Relaxed surfaces of Be2Si5N8 (P-42m)

Miller indices refer to the conventional cell with roughly a = 4.1 Å, c = 8.0 Å. A slab's termination, or an adsorbate's site, needn't be the most stable one. Unless it was free, the lattice is the bulk crystal's, which may come from another functional.

A (001) slab (8 Be, 32 N and 20 Si atoms), relaxed in r2SCAN with the first 28 atoms held:
60
Lattice="4.0871 0 0 0 8.1742 0 0 0 29.9993" pbc="T T F"
N 2.999 1.088 12.023
N 1.088 2.999 12.023
N 2.999 5.175 12.023
N 1.088 7.086 12.023
Si 2.044 0 12.995
Si 0 2.044 12.995
Si 2.044 4.087 12.995
Si 0 6.131 12.995
N 1 1 13.989
N 3.087 3.087 13.989
N 1 5.087 13.989
N 3.087 7.174 13.989
Be 0 0 15
Be 2.044 2.044 15
Be 0 4.087 15
Be 2.044 6.131 15
N 3.087 1 16.01
N 1 3.087 16.01
N 3.087 5.087 16.01
N 1 7.174 16.01
Si 2.044 0 17.004
Si 0 2.044 17.004
Si 2.044 4.087 17.004
Si 0 6.131 17.004
N 1.088 1.088 17.977
N 2.999 2.999 17.977
N 1.088 5.175 17.977
N 2.999 7.086 17.977
Be 2.044 2.044 7.318
Be 2.044 6.131 7.318
N 3.058 1.029 7.871
N 1.029 3.058 7.871
N 3.058 5.117 7.871
N 1.029 7.145 7.871
Si 2.044 0 8.863
Si 0 2.044 8.863
Si 2.044 4.087 8.863
Si 0 6.131 8.863
N 1.074 1.074 9.849
N 3.013 3.013 9.849
N 1.074 5.161 9.849
N 3.013 7.1 9.849
Si 2.044 2.044 10.93
Si 2.044 6.131 10.93
Si 2.044 2.044 19.07
Si 2.044 6.131 19.07
N 2.989 1.098 20.171
N 1.098 2.989 20.171
N 2.989 5.185 20.171
N 1.098 7.076 20.171
Si 2.044 0 21.146
Si 0 2.044 21.146
Si 2.044 4.087 21.146
Si 0 6.131 21.146
N 0.977 0.976 22.129
N 3.111 3.111 22.129
N 0.977 5.064 22.129
N 3.111 7.198 22.129
Be 0 0 22.736
Be 0 4.087 22.736

A (110) slab (8 Be, 32 N and 20 Si atoms), relaxed in r2SCAN:
60
Lattice="5.78 0 0 0 8.1397 0 0 0 25.2801" pbc="T T F"
N 5.685 0.776 6.65
N 2.795 5.017 6.614
Si 2.795 6.326 7.501
Si 5.685 2.087 7.614
Be 2.794 3.827 7.615
Si 5.685 7.864 7.93
N 1.238 3.1 8.238
N 4.35 3.099 8.238
N 1.351 6.973 8.299
N 4.241 6.97 8.298
Be 5.683 4.117 8.592
N 5.685 1.15 9.351
Si 1.365 2.097 9.695
Si 4.224 2.097 9.695
N 2.794 1.127 9.794
N 2.795 5.142 9.801
N 5.685 5.157 9.841
Si 1.368 6.101 9.793
Si 4.222 6.1 9.793
Si 2.795 0.046 11.187
N 1.308 3.063 11.175
N 4.281 3.064 11.175
Be 2.794 4.102 11.169
Be 5.685 4.09 11.226
N 1.428 7.123 11.211
N 4.161 7.122 11.21
N 2.795 1.134 12.54
Si 1.35 2.094 12.64
Si 4.24 2.094 12.64
N 5.684 5.118 12.611
Si 1.35 6.129 12.64
Si 4.24 6.129 12.64
N 5.685 1.134 12.74
N 2.794 5.118 12.669
Si 5.685 0.046 14.093
N 1.391 3.064 14.105
N 4.198 3.063 14.105
Be 2.795 4.09 14.054
Be 5.684 4.102 14.112
N 1.271 7.122 14.07
N 4.318 7.123 14.069
N 2.795 5.157 15.439
N 5.684 1.127 15.486
N 5.685 5.142 15.479
Si 1.332 6.1 15.487
Si 4.258 6.101 15.487
Si 1.334 2.097 15.585
Si 4.255 2.097 15.585
N 2.795 1.15 15.929
Be 2.793 4.117 16.688
N 1.46 3.099 17.042
N 4.128 3.1 17.042
N 1.351 6.97 16.982
N 4.241 6.973 16.981
Si 2.795 7.864 17.35
Si 2.795 2.087 17.666
Be 5.684 3.827 17.665
Si 5.685 6.326 17.779
N 2.795 0.776 18.63
N 5.685 5.017 18.666

A (001) slab (4 Be, 16 N and 10 Si atoms), relaxed in r2SCAN with the first 11 atoms held:
30
Lattice="4.0871 0 0 0 4.0871 0 0 0 28.9066" pbc="T T F"
Si 2.044 0 11.842
Si 0 2.044 11.842
N 2.999 1.088 12.814
N 1.088 2.999 12.814
Si 2.044 2.044 13.907
N 1.088 1.088 15
N 2.999 2.999 15
Si 2.044 0 15.972
Si 0 2.044 15.972
N 3.087 1 16.967
N 1 3.087 16.967
N 1.472 1.472 6.965
N 2.616 2.616 6.965
Si 2.044 0 7.823
Si 0 2.044 7.823
N 3.162 0.925 8.818
N 0.925 3.162 8.818
Be 2.044 2.044 9.819
Be 0 0 9.851
N 1.008 1.008 10.846
N 3.079 3.079 10.846
Be 0 0 17.977
Be 2.044 2.044 17.977
N 1.003 1.003 18.985
N 3.084 3.084 18.985
Si 2.044 0 19.978
Si 0 2.044 19.978
N 3.002 1.085 20.96
N 1.085 3.002 20.96
Si 2.044 2.044 22.14

A (102) slab (8 Be, 32 N and 20 Si atoms), relaxed in r2SCAN with the first 30 atoms held:
60
Lattice="4.0871 0 0 0 11.5357 0 0 0 23.9352" pbc="T T F"
Si 0 11.478 9.744
N 2.999 1.305 9.759
N 2.999 4.389 9.772
Si 0 5.753 9.787
N 3.087 7.194 9.755
Be 0 8.615 9.765
N 3.087 10.036 9.776
N 1.088 11.487 11.107
Si 2.044 1.399 11.207
Si 2.044 4.305 11.229
N 1 5.715 11.228
Be 2.044 7.167 11.207
N 1 8.62 11.187
Si 2.044 10.03 11.186
N 1.088 2.847 11.307
N 3.087 4.298 12.639
Be 0 5.719 12.649
Si 0 8.582 12.628
N 2.999 9.945 12.643
N 2.999 1.493 12.656
Si 0 2.857 12.671
N 3.087 7.14 12.66
N 1.088 8.591 13.991
Si 2.044 1.408 14.113
N 1 2.818 14.112
Be 2.044 4.271 14.091
N 1 5.723 14.071
Si 2.044 7.133 14.07
Si 2.044 10.039 14.091
N 1.088 11.487 14.191
N 3.12 4.273 6.926
N 3.014 7.297 6.902
N 3.137 10.13 6.913
N 3.177 1.379 6.953
Si 3.86 8.68 7.14
Be 3.933 11.479 7.064
Si 3.904 2.877 7.162
N 1.17 2.855 8.166
Si 2.09 4.359 8.229
Be 2.025 10.071 8.206
Si 2.058 1.368 8.255
Si 2.05 7.186 8.265
N 1.036 8.628 8.32
N 1.012 11.517 8.303
N 1.087 5.752 8.436
Si 4.076 5.674 15.497
N 3.005 7.054 15.546
N 3.08 1.387 15.557
Be 0.019 2.817 15.608
N 3.097 4.264 15.57
N 3.026 10.099 15.563
Si 4.083 11.502 15.574
Be 1.84 1.401 16.784
Si 1.913 7.196 16.844
Si 1.962 4.174 16.916
N 1.032 5.739 16.944
Si 1.908 10.019 16.871
N 1.078 2.79 16.971
N 1.009 11.429 16.997
N 1.597 8.589 17.608

A (111) slab (8 Be, 32 N and 20 Si atoms), relaxed in r2SCAN with the first 22 atoms held:
60
Lattice="5.78 0 0 2.89 8.6375 0 0 0 24.3364" pbc="T T F"
N 4.241 4.707 10.302
N 7.319 4.707 10.302
Si 2.89 5.737 10.668
N 2.89 2.359 11.035
N 5.78 2.38 10.976
Si 1.445 3.307 11.338
Si 4.335 3.307 11.338
N 4.366 8.62 11.692
N 7.194 8.62 11.692
Be 2.89 0.934 12.03
Be 5.78 0.934 12.03
N 2.89 6.314 12.307
N 5.78 6.252 12.483
Si 4.335 7.199 12.721
Si 7.225 7.199 12.721
N 1.351 3.74 13.026
N 4.429 3.74 13.026
Si 5.78 4.77 13.391
N 2.89 1.413 13.7
N 5.78 1.392 13.759
Si 1.445 2.34 14.062
Si 4.335 2.34 14.062
N 5.78 0.435 6.515
N 5.78 8.424 6.938
Si 1.393 0.576 7.36
Si 4.387 0.576 7.36
N 4.881 5.526 7.483
N 6.679 5.526 7.483
Si 5.78 6.874 7.906
N 2.89 3.374 8.238
N 5.78 3.232 8.408
Si 4.396 4.201 8.558
Si 7.164 4.201 8.558
N 1.42 0.977 9.008
N 4.36 0.977 9.008
Be 5.78 1.928 9.346
Be 2.89 1.995 9.31
N 5.78 7.37 9.551
N 2.89 7.234 9.708
Si 4.335 8.186 10.016
Si 7.225 8.186 10.016
N 4.302 7.697 14.377
N 7.258 7.697 14.377
Be 2.89 8.548 14.467
Be 5.78 8.543 14.464
N 5.78 5.421 15.072
N 2.89 5.326 15.461
Si 4.346 6.307 15.629
Si 7.214 6.307 15.629
N 1.517 2.799 15.702
N 4.263 2.799 15.702
Si 2.89 3.797 16.32
Si 1.489 1.74 17.036
Si 4.291 1.74 17.036
N 4.344 7.161 17.058
N 7.216 7.161 17.058
N 2.89 0.847 17.351
N 5.78 1.039 17.428
Be 2.89 7.801 17.376
Be 5.78 7.806 17.369

A (101) slab (12 Be, 48 N and 30 Si atoms), relaxed in r2SCAN:
90
Lattice="8.1742 0 0 0 9.1082 0 0 0 24.6775" pbc="T T F"
Be 3.017 2.028 7.134
N 1.48 1.427 7.202
N 4.648 1.327 7.304
N 7.19 5.982 7.332
N 3.132 5.919 7.362
Si 5.727 0.249 7.89
Si 1.953 0.114 8.011
Si 7.947 4.699 7.977
Si 3.928 4.697 8.056
N 3.188 3.189 8.343
N 7.27 3.199 8.283
N 1.081 7.795 8.283
N 5.093 7.815 8.316
Be 0.068 1.855 8.485
Si 6.152 6.434 8.541
Si 2.079 6.384 8.563
Be 4.118 1.81 8.84
N 7.154 0.489 8.9
N 1.139 4.951 8.95
N 5.273 4.962 9.007
N 3.078 0.434 9.29
Si 8.102 8.224 9.534
Si 1.998 3.571 9.574
Si 6.18 3.566 9.553
Si 4.05 8.161 9.679
N 0.981 2.234 10.031
N 2.942 6.891 10.035
N 7.032 6.959 9.986
N 5.117 2.261 10.086
Be 2.002 0.885 10.582
Be 6.087 0.904 10.57
N 2.968 3.977 10.981
N 7.076 3.972 11.012
N 0.925 8.63 10.956
N 5.079 8.622 11.019
Si 4.062 2.697 11.431
Si 8.153 2.668 11.418
Si 1.978 7.284 11.411
Si 6.123 7.277 11.419
N 3.072 1.336 11.919
N 7.131 1.314 11.911
N 1.048 5.913 11.952
N 5.158 5.93 11.967
Si 2.023 4.525 12.335
Si 6.11 4.521 12.343
Be 8.136 9.07 12.319
Be 4.049 9.084 12.358
N 1.071 3.117 12.711
N 5.135 3.133 12.725
N 3.044 7.732 12.767
N 7.159 7.71 12.759
Si 8.149 6.349 13.247
Si 2.036 1.769 13.258
Si 6.065 1.762 13.267
Si 4.065 6.378 13.26
N 0.992 0.424 13.659
N 5.012 0.416 13.722
N 2.989 5.074 13.665
N 7.055 5.069 13.697
Be 2 8.142 14.107
Be 6.089 8.161 14.095
N 7.029 2.155 14.642
N 1.03 6.785 14.591
N 5.068 6.813 14.647
N 2.945 2.088 14.691
Si 8.137 0.885 14.999
Si 4.015 0.823 15.144
Si 2.092 5.48 15.125
Si 6.085 5.476 15.104
N 7.165 8.612 15.387
N 1.186 4.084 15.671
N 5.226 4.096 15.728
Be 0.031 7.236 15.837
N 3.067 8.557 15.778
Si 2.065 2.612 16.136
Si 6.166 2.663 16.115
Be 4.155 7.191 16.192
N 7.275 5.857 16.334
N 1.006 1.231 16.361
N 5.169 1.252 16.395
N 3.183 5.847 16.395
Si 8.015 4.35 16.622
Si 3.86 4.347 16.7
Si 6.04 8.932 16.667
Si 1.64 8.797 16.787
N 3.103 3.065 17.346
N 7.22 3.128 17.315
N 0.561 7.719 17.373
Be 7.104 7.018 17.544
N 5.567 7.619 17.476

A (103) slab (10 Be, 40 N and 25 Si atoms), relaxed in r2SCAN with the first 30 atoms held:
75
Lattice="4.0871 0 0 0 14.7171 0 0 0 24.758" pbc="T T F"
Si 2.044 2.799 10.251
Be 0 10.158 10.251
N 3.087 11.549 10.539
N 1.088 4.2 10.633
Si 2.044 5.644 10.841
Si 0 12.969 10.791
N 1 7.027 11.117
N 2.999 14.303 11.072
Be 2.044 8.455 11.381
N 1 9.884 11.645
N 2.999 2.608 11.69
Si 2.044 11.267 11.921
Si 0 3.942 11.971
N 1.088 12.711 12.129
N 3.087 5.361 12.222
Be 0 6.753 12.511
Si 2.044 14.111 12.511
N 3.087 8.144 12.8
N 1.088 0.795 12.893
Si 2.044 2.239 13.102
Si 0 9.564 13.051
N 2.999 10.898 13.333
N 1 3.622 13.377
Be 2.044 5.05 13.641
N 1 6.479 13.906
N 2.999 13.92 13.95
Si 0 0.536 14.232
Si 2.044 7.861 14.181
N 1.088 9.306 14.39
N 3.087 1.956 14.483
Be 2.083 0.798 7.149
N 1.027 1.96 7.079
N 1.582 4.937 7.084
N 3 9.353 7.153
Si 1.815 3.419 7.613
Si 3.818 10.682 7.647
N 3.108 12.177 7.698
Si 1.94 6.165 8.096
N 3.106 0.244 8.237
Be 3.898 13.422 8.168
N 1.038 7.564 8.331
Si 0.032 1.684 8.521
Si 2.039 9.041 8.465
N 3.031 3.011 8.782
N 1.007 10.431 8.804
Be 2.028 11.849 9.019
N 0.987 13.326 9.343
N 3.017 5.997 9.411
Si 4.068 7.384 9.733
Si 2.032 14.655 9.707
N 1.102 1.394 9.843
N 3.045 8.753 9.948
Be 4.061 3.348 14.792
Si 2.033 10.737 14.797
N 3.053 4.754 15.04
N 1.078 12.104 15.168
Si 4.075 6.132 15.306
Si 2.049 13.524 15.423
N 1.01 0.221 15.639
N 3.023 7.49 15.57
Be 2 1.616 16.036
N 1.009 3.096 16.2
N 2.978 10.486 16.202
Si 2.036 4.477 16.543
Si 4.071 11.838 16.592
N 1.062 5.96 16.674
N 3.164 13.291 16.687
Be 3.899 0.009 16.87
Si 2.004 7.357 16.955
N 3.133 1.346 17.275
Si 3.83 2.823 17.362
Si 1.934 10.1 17.544
N 3.022 4.173 17.838
N 0.809 11.218 17.92
N 1.823 8.523 18.03

A (211) slab (12 Be, 48 N and 30 Si atoms), relaxed in r2SCAN with the first 34 atoms held:
90
Lattice="9.1082 0 0 3.668 8.3706 0 0 0 24.1961" pbc="T T F"
N 7.643 3.039 10.165
N 5.017 7.248 10.202
Si 5.428 0.615 10.427
Si 2.763 4.776 10.44
N 4.988 2.293 10.684
N 11.43 6.434 10.76
Be 6.388 8.176 10.879
N 2.286 1.525 11.113
N 8.62 5.799 11.115
Si 6.345 3.206 11.318
Si 3.68 7.368 11.332
N 8.739 0.693 11.478
N 5.925 4.898 11.518
Be 3.637 2.397 11.771
Si 10.025 6.583 11.771
N 9.477 8.222 11.949
N 3.183 4.061 11.986
Si 0.929 1.589 12.223
Si 7.262 5.798 12.21
N 9.596 3.246 12.543
N 6.822 7.476 12.467
Be 4.554 4.989 12.663
N 6.786 2.611 12.898
N 4.12 6.708 12.897
Si 4.511 0.019 13.102
Si 1.846 4.18 13.115
N 4.091 1.71 13.301
N 10.573 5.876 13.261
Si 8.191 3.395 13.554
Be 5.471 7.581 13.554
N 7.643 5.035 13.732
N 1.349 0.873 13.769
Si 5.428 2.61 13.994
Si 11.871 6.772 14.007
Si 2.914 2.755 6.732
N 6.382 0.148 6.753
N 2.387 4.44 7.134
N 8.672 3.736 7.58
N 5.925 7.822 7.611
Si 6.344 1.463 7.684
Be 6.286 6.343 7.7
Si 3.629 5.406 7.809
N 5.902 3.02 7.959
N 3.192 7.07 7.988
Si 10.638 7.528 8.014
Si 10.008 4.533 8.113
Be 3.371 0.367 8.32
N 3.189 2.037 8.389
N 9.628 6.225 8.461
Si 7.356 3.817 8.56
Si 4.576 7.975 8.596
N 6.889 5.483 8.906
N 9.598 1.259 8.951
Be 4.558 3.025 9.087
N 6.836 0.572 9.284
N 4.142 4.712 9.346
Si 1.858 2.198 9.534
Si 8.259 6.38 9.512
N 10.632 3.879 9.651
N 7.827 8.084 9.663
Si 8.248 1.449 10.006
Be 5.477 5.599 10.015
N 4.956 4.259 14.294
N 7.766 0.053 14.378
Be 2.695 1.77 14.365
N 2.289 3.532 14.618
N 8.655 7.777 14.627
Si 9.136 0.978 15.002
Si 6.34 5.126 14.952
N 8.79 2.696 15.094
N 5.928 6.822 15.082
Si 6.353 0.193 15.404
Be 3.568 4.342 15.386
N 5.8 1.868 15.545
N 3.182 6.05 15.594
Si 7.328 7.641 15.781
Si 10.174 3.462 15.867
N 3.221 0.9 16.003
Be 4.537 7.152 15.987
N 0.603 0.292 16.419
Si 4.347 2.063 16.419
N 6.877 4.48 16.404
N 9.749 5.03 16.543
Si 10.844 6.324 16.502
Be 1.856 1.188 16.843
N 3.418 3.373 16.919
Si 8.111 5.423 16.881
N 10.345 7.82 16.879
N 2.032 2.784 17.133
N 7.8 6.982 17.259

A (113) slab (12 Be, 48 N and 30 Si atoms), relaxed in r2SCAN with the first 32 atoms held:
90
Lattice="5.78 0 0 2.89 11.8922 0 0 0 25.5885" pbc="T T F"
Si 4.335 10.782 10.816
Si 7.225 10.782 10.816
N 5.78 3.227 11.076
N 2.89 3.09 11.205
Si 2.89 1.357 11.333
N 1.476 5.558 11.585
N 4.304 5.558 11.585
Si 1.445 3.824 11.849
Si 4.335 3.824 11.849
N 5.78 8.018 12.048
N 2.89 7.972 12.091
Be 2.89 6.25 12.322
Be 5.78 6.25 12.322
N 4.241 10.395 12.514
N 7.319 10.395 12.514
Si 4.335 8.675 12.794
Si 7.225 8.675 12.794
N 2.89 1.12 13.054
N 5.78 0.983 13.183
Si 2.89 11.142 13.311
N 1.414 3.451 13.563
N 4.366 3.451 13.563
Si 1.445 1.717 13.828
Si 4.335 1.717 13.828
N 2.89 5.911 14.026
N 5.78 5.865 14.069
Be 2.89 4.143 14.3
Be 5.78 4.143 14.3
N 4.429 8.288 14.492
N 7.131 8.288 14.492
Si 4.335 6.568 14.772
Si 7.225 6.568 14.772
N 5.781 7.432 7.127
N 2.891 7.201 7.194
Si 2.89 5.505 7.435
Si 4.362 8.026 7.835
Si 7.2 8.026 7.836
N 4.324 9.725 7.811
N 7.239 9.725 7.812
N 2.89 1.047 7.961
Si 2.89 2.858 8.048
Be 2.891 10.515 8.068
N 5.78 0.309 8.167
Be 5.781 10.106 8.386
N 1.333 2.807 8.683
N 4.447 2.807 8.683
Si 1.369 1.03 8.804
Si 4.412 1.029 8.804
N 2.89 5.313 9.154
N 5.78 5.275 9.204
Si 5.78 3.568 9.363
N 4.339 7.661 9.614
N 7.222 7.661 9.615
Si 4.336 5.985 9.899
Si 7.225 5.985 9.899
N 2.89 10.1 10.123
N 5.78 10.066 10.146
Be 5.78 8.34 10.326
Be 2.89 8.366 10.311
N 1.559 0.598 10.513
N 4.221 0.598 10.513
N 2.914 10.863 15.05
N 5.806 10.746 15.211
Si 5.785 9.012 15.264
N 1.491 1.323 15.539
N 4.328 1.317 15.557
Si 4.353 11.491 15.807
Si 7.263 11.477 15.81
N 2.811 3.742 15.947
N 5.651 3.82 16.198
Be 2.934 2.011 16.29
Be 5.727 2.069 16.424
N 4.266 6.237 16.449
N 7.279 6.216 16.469
Si 1.378 4.501 16.723
Si 4.127 4.526 16.783
N 5.809 8.697 16.956
Si 2.896 6.658 17.407
N 4.339 11.088 17.579
N 7.337 11.104 17.574
N 2.907 8.426 17.892
Be 2.974 0.027 18.006
Be 0.083 0.121 18.039
N 3.021 1.604 18.018
Si 4.555 9.347 17.986
Si 7.082 9.355 17.968
N 5.997 1.725 18.102
N 3.118 5.001 18.255
Si 1.679 2.453 18.417
N 1.812 4.214 18.391

A (112) slab (10 Be, 40 N and 25 Si atoms), relaxed in r2SCAN with the first 30 atoms held:
75
Lattice="5.78 0 0 0 9.9831 0 0 0 25.5125" pbc="T T F"
N 1.351 0.726 11.573
N 4.429 0.726 11.573
N 2.89 3.399 11.583
N 1.414 5.785 11.62
N 4.366 5.785 11.62
N 0 8.251 11.638
N 2.89 8.287 11.587
N 0 3.29 11.736
Si 0 1.617 12.205
Si 1.445 4.137 12.223
Si 4.335 4.137 12.223
Be 0 6.608 12.205
Be 2.89 6.608 12.205
Si 1.445 9.079 12.188
Si 4.335 9.079 12.188
N 0 1.725 13.94
N 0 6.614 13.943
N 1.539 9.036 13.929
N 4.241 9.036 13.929
N 1.476 4.111 13.977
N 4.304 4.111 13.977
N 2.89 6.577 13.994
N 2.89 1.617 14.093
Si 1.445 7.406 14.544
Si 4.335 7.406 14.544
Si 1.445 2.464 14.579
Si 4.335 2.464 14.579
Be 0 4.935 14.562
Be 2.89 4.935 14.562
Si 2.89 9.927 14.562
Be 0.043 9.87 6.627
N 2.999 1.665 6.74
N 1.543 9.126 6.724
N 4.352 9.12 6.685
Be 2.971 9.95 6.705
N 0.07 1.517 6.847
N 4.709 3.989 6.782
N 0.028 6.711 6.985
Si 4.456 2.399 7.342
Si 1.541 1.928 7.47
Si 5.513 5.117 7.546
Si 4.512 7.762 7.541
Si 1.318 7.748 7.551
N 1.554 2.352 9.155
N 4.273 2.37 9.158
N 5.77 5.126 9.242
N 1.508 7.453 9.246
N 4.274 7.454 9.233
N 2.879 4.949 9.335
N 0.009 9.9 9.319
N 2.895 9.906 9.396
Si 1.449 0.703 9.831
Si 4.344 0.738 9.787
Si 2.926 3.225 9.794
Be 2.893 8.332 9.848
Si 1.451 5.814 9.858
Si 4.308 5.819 9.874
Be 0.007 8.348 9.888
N 1.436 7.47 16.221
N 5.752 4.916 16.328
N 4.428 7.413 16.265
N 2.887 9.975 16.272
N 1.399 2.46 16.384
N 4.347 2.472 16.384
Be 5.762 3.334 16.645
Be 2.855 3.346 16.732
N 2.807 4.994 16.663
Si 1.29 5.913 16.985
Si 1.624 0.819 17.148
Si 4.146 0.82 17.149
Si 4.331 5.829 17.085
Si 0.042 8.083 17.064
N 5.778 9.929 17.188
N 0.298 6.753 18.242
N 4.849 6.057 18.685

A (103) slab (20 Be, 80 N and 50 Si atoms), relaxed in r2SCAN:
150
Lattice="8.1742 0 0 0 14.7171 0 0 0 25.0224" pbc="T T F"
N 2.03 4.866 7.038
N 5.797 5.066 6.966
N 1.274 2.06 7.135
N 3.001 9.35 7.14
Be 2.176 0.821 7.173
N 4.392 2.579 7.18
N 7.091 9.32 7.162
Si 2.505 3.341 7.472
Si 5.778 3.521 7.478
Si 3.802 10.688 7.635
Si 7.904 10.662 7.641
N 3.109 12.187 7.712
N 7.212 12.152 7.703
Si 2.046 6.088 8.086
Si 6.058 6.197 8.084
Be 7.98 13.447 8.149
N 7.296 0.231 8.25
Be 3.921 13.442 8.177
N 3.108 0.232 8.308
N 1.076 7.48 8.31
Si 0.029 1.689 8.374
N 5.117 7.568 8.357
Si 2.035 9.005 8.433
Si 6.112 9.042 8.461
N 6.998 2.984 8.621
Si 4.043 1.714 8.68
N 1.007 10.392 8.803
N 5.079 10.428 8.799
Be 2.001 11.86 8.987
Be 6.096 11.87 8.956
N 3.003 3.016 9.096
N 5.097 13.322 9.347
N 7.09 5.998 9.436
N 0.997 13.279 9.371
N 3.028 5.996 9.488
Si 6.211 14.671 9.572
Si 4.059 7.376 9.741
Si 8.166 7.356 9.695
Si 1.966 14.68 9.709
N 5.25 1.391 9.834
N 1.022 1.42 9.851
N 3.031 8.749 9.949
N 7.144 8.739 9.947
Si 6.182 2.806 10.21
Be 4.051 10.148 10.22
Be 8.165 10.135 10.232
Si 1.946 2.783 10.371
N 7.18 11.531 10.516
N 5.194 4.193 10.601
N 3.091 11.551 10.551
N 1.034 4.226 10.664
Si 8.17 12.938 10.792
Si 4.083 12.975 10.769
Si 2.032 5.646 10.883
Si 6.123 5.651 10.868
N 0.984 7.028 11.107
N 5.083 7.029 11.125
N 2.982 14.319 11.071
N 7.095 14.286 11.052
Be 2.021 8.461 11.347
Be 6.137 8.462 11.347
N 5.065 9.868 11.607
N 7.098 2.622 11.67
N 1.002 9.887 11.655
N 2.954 2.6 11.759
Si 6.112 11.261 11.845
Si 2.052 11.272 11.919
Si 4.079 3.915 11.969
Si 8.149 3.967 12.021
N 1.093 12.711 12.139
N 5.169 12.713 12.1
N 3.091 5.344 12.23
N 7.152 5.381 12.247
Be 4.078 6.738 12.515
Be 8.165 6.768 12.507
Si 2.045 14.113 12.54
Si 6.132 14.11 12.483
N 3.065 8.124 12.775
N 7.178 8.161 12.792
N 1.082 0.793 12.922
N 5.18 0.795 12.883
Si 4.062 9.539 13.001
Si 6.139 2.233 13.103
Si 8.166 9.59 13.053
Si 2.025 2.245 13.177
N 7.041 10.905 13.264
N 0.978 3.638 13.416
N 5.089 3.619 13.368
N 3.011 10.883 13.352
Be 2.05 5.043 13.676
Be 6.108 5.044 13.676
N 0.996 6.476 13.897
N 5.071 6.478 13.915
N 3.008 13.936 13.971
N 7.069 13.903 13.951
Si 6.119 7.86 14.14
Si 4.083 0.568 14.231
Si 2.036 7.854 14.154
Si 8.17 0.53 14.253
N 1.107 9.313 14.422
N 5.121 9.28 14.358
N 3.093 1.974 14.506
N 7.178 1.954 14.472
Si 6.033 10.722 14.652
Be 4.078 3.371 14.791
Be 8.139 3.357 14.802
Si 2.095 10.699 14.812
N 3.057 4.766 15.076
N 7.118 4.756 15.074
N 1.163 12.115 15.189
N 5.109 12.085 15.171
Si 4.079 6.15 15.327
Si 8.147 6.129 15.281
Si 6.054 13.543 15.313
N 7.115 7.51 15.535
Si 2.124 13.551 15.45
N 3.003 7.508 15.586
N 1.01 0.183 15.676
N 5.084 0.227 15.652
N 7.09 10.49 15.926
Be 6.088 1.646 16.035
Be 2.009 1.636 16.067
N 0.992 3.077 16.223
N 5.094 3.114 16.22
Si 8.131 11.792 16.342
N 2.911 10.522 16.401
Si 2.024 4.464 16.561
Si 6.122 4.5 16.589
Si 4.116 11.817 16.648
N 1.03 5.937 16.665
N 5.163 6.026 16.712
N 7.195 13.274 16.715
Be 8.008 0.064 16.846
N 3.209 13.274 16.773
Be 3.893 0.058 16.873
Si 1.971 7.309 16.938
Si 6.133 7.418 16.937
N 7.196 1.319 17.311
N 3.125 1.353 17.32
Si 3.816 2.843 17.381
Si 7.889 2.818 17.387
Si 1.691 9.985 17.544
Si 6.593 10.165 17.55
N 0.305 10.926 17.842
Be 6.263 12.684 17.85
N 3.004 4.186 17.861
N 7.088 4.155 17.883
N 5.361 11.445 17.887
N 6.117 8.639 17.984
N 1.71 8.44 18.056

A (102) slab (16 Be, 64 N and 40 Si atoms), relaxed in r2SCAN:
120
Lattice="8.1742 0 0 0 11.5357 0 0 0 25.4556" pbc="T T F"
N 1.594 2.855 6.365
N 1.125 8.632 6.916
N 1.073 11.467 6.916
N 1.055 5.754 6.984
Si 1.765 1.421 7.121
Si 1.875 7.231 7.149
Si 1.77 4.237 7.174
Be 1.819 10.033 7.161
N 3.445 7.16 7.875
Be 7.887 8.577 7.921
Si 8.106 11.461 8.271
N 2.979 1.35 8.401
N 7.306 1.356 8.399
N 2.964 4.414 8.416
N 7.137 4.392 8.388
Si 7.977 5.81 8.374
N 7.154 7.238 8.398
N 3.108 9.994 8.399
N 7.224 10.008 8.371
Be 4.027 8.592 8.514
Si 4.017 5.731 8.567
Si 3.876 11.49 8.725
N 5.261 11.51 9.61
Si 6.271 1.462 9.676
Si 6.203 4.277 9.745
Be 6.191 7.197 9.719
Si 6.208 9.993 9.712
N 1.127 11.445 9.742
N 5.11 5.717 9.825
N 5.066 8.627 9.789
Si 1.976 1.391 9.901
N 5.201 2.842 9.888
Si 2.023 4.332 9.944
N 1.03 5.743 9.853
N 1.079 8.569 9.934
Si 1.993 9.99 9.909
N 1.103 2.874 9.959
Be 1.837 7.143 10.174
N 7.084 9.935 11.237
N 3.012 1.494 11.279
N 7.103 1.504 11.257
Si 4.134 2.847 11.264
Si 8.157 2.875 11.313
N 3.124 4.296 11.283
N 7.168 4.306 11.274
Be 4.1 5.709 11.318
Be 8.158 5.719 11.293
N 3.1 7.132 11.326
N 7.185 7.139 11.313
Si -0.001 8.577 11.277
Si 4.106 8.584 11.279
N 3.036 9.955 11.314
N 5.197 8.587 12.622
Si 6.138 1.399 12.672
N 1.015 2.823 12.746
N 5.101 2.812 12.727
Be 6.147 4.272 12.69
N 1.014 5.73 12.729
N 5.102 5.719 12.71
Si 6.151 7.126 12.701
N 1.09 8.597 12.684
Si 6.146 10.045 12.685
Si 2.064 1.416 12.754
Be 2.06 4.27 12.765
Si 2.051 7.143 12.784
Si 2.059 10.033 12.771
N 1.11 11.491 12.834
N 5.177 11.481 12.771
N 3.098 1.403 14.142
N 7.187 1.41 14.13
Be 0.012 2.833 14.137
Si 4.07 5.667 14.142
N 7.123 10.122 14.141
Be 4.071 2.823 14.162
N 3.081 4.236 14.182
N 7.211 4.246 14.173
Si 0.047 5.695 14.192
N 3.016 7.038 14.199
N 7.099 7.048 14.176
N 2.997 10.143 14.218
Si 0.019 11.494 14.176
Si 4.086 11.5 14.178
Be 5.924 1.399 15.282
Si 6.11 4.21 15.512
N 5.19 5.668 15.496
Si 6.08 10.088 15.547
N 5.166 11.509 15.522
N 1.023 2.825 15.63
N 5.117 2.799 15.602
N 1.113 5.699 15.568
Si 6.063 7.151 15.554
Be 2.104 1.345 15.736
Si 2.116 4.264 15.711
N 5.214 8.632 15.714
Si 2.12 10.084 15.744
N 0.979 11.451 15.666
Si 2.184 7.08 15.78
N 1.174 8.568 15.846
Si 7.963 8.588 16.73
Si 8.104 2.811 16.889
Be 8.114 11.486 16.942
N 7.051 4.128 17.039
N 3.067 1.304 17.058
Si 3.89 2.732 17.081
N 3.05 4.15 17.067
N 3.218 7.186 17.057
N 7.067 7.192 17.055
N 3.137 10.07 17.085
N 7.196 10.083 17.057
Si 4.018 8.617 17.184
Be 3.8 11.501 17.535
N 7.532 1.381 17.581
Si 5.962 1.311 18.307
Si 5.857 4.305 18.282
Si 5.852 7.121 18.335
Be 5.906 10.044 18.295
N 5.142 2.788 18.472
N 5.16 8.61 18.54
N 5.212 11.445 18.539
N 5.681 5.687 19.09
